Relaxed structures from a DFT study of gaseous CoCp(CO); name: carbonyl(cyclopentadienyl)cobalt

They can include metastable forms and fragments. An ion may have rearranged or come apart. Learned potentials proposed many of the starting structures.

The cation of CoCp(CO) (6 C, 1 Co, 5 H and 1 O atoms, charge +1, quartet), relaxed in ωB97X-D3(BJ):
13
pbc="F F F"
Co 0.911 0.404 0.515
C -1.078 1.101 0.322
C -1.049 -0.05 1.167
C -0.609 -1.161 0.376
C -0.377 -0.7 -0.949
C -0.655 0.695 -0.985
H -1.396 2.104 0.612
H -1.342 -0.084 2.218
H -0.48 -2.186 0.73
H -0.03 -1.306 -1.787
H -0.566 1.343 -1.858
C 2.816 0.041 -0.01
O 3.854 -0.202 -0.351

The anion of CoCp(CO) (6 C, 1 Co, 5 H and 1 O atoms, charge -1, doublet), relaxed in ωB97X-D3(BJ):
13
pbc="F F F"
Co 1.136 0.262 0.063
C -0.911 1.1 0.147
C -0.841 0.104 1.169
C -0.713 -1.165 0.539
C -0.698 -0.961 -0.867
C -0.814 0.435 -1.113
H -1.05 2.171 0.3
H -0.897 0.282 2.244
H -0.614 -2.126 1.048
H -0.583 -1.738 -1.625
H -0.84 0.911 -2.095
C 2.821 0.344 0.088
O 4.003 0.384 0.101
